Relaxed crystal structures

GeBr2 (Pmn21), relaxed in r2SCAN+rVV10:
{"group": "Pmn2_1", "cell": {"a": 3.984, "b": 6.846, "c": 6.66}, "sites": [["Ge", "2a", 0, 0.7717, 0.04], ["Br", "2a", 0, 0.0869, 0.2389], ["Br", "2a", 0, 0.3935, 0.7497]]}

TlGeBr3 (R3m), relaxed in r2SCAN+rVV10:
{"group": "R3m", "cell": {"a": 7.584, "c": 10.159}, "sites": [["Tl", "3a", 0, 0, -0.02], ["Ge", "3a", 0, 0, 0.5331], ["Br", "9b", 0.1651, -0.1651, 0.4021]]}
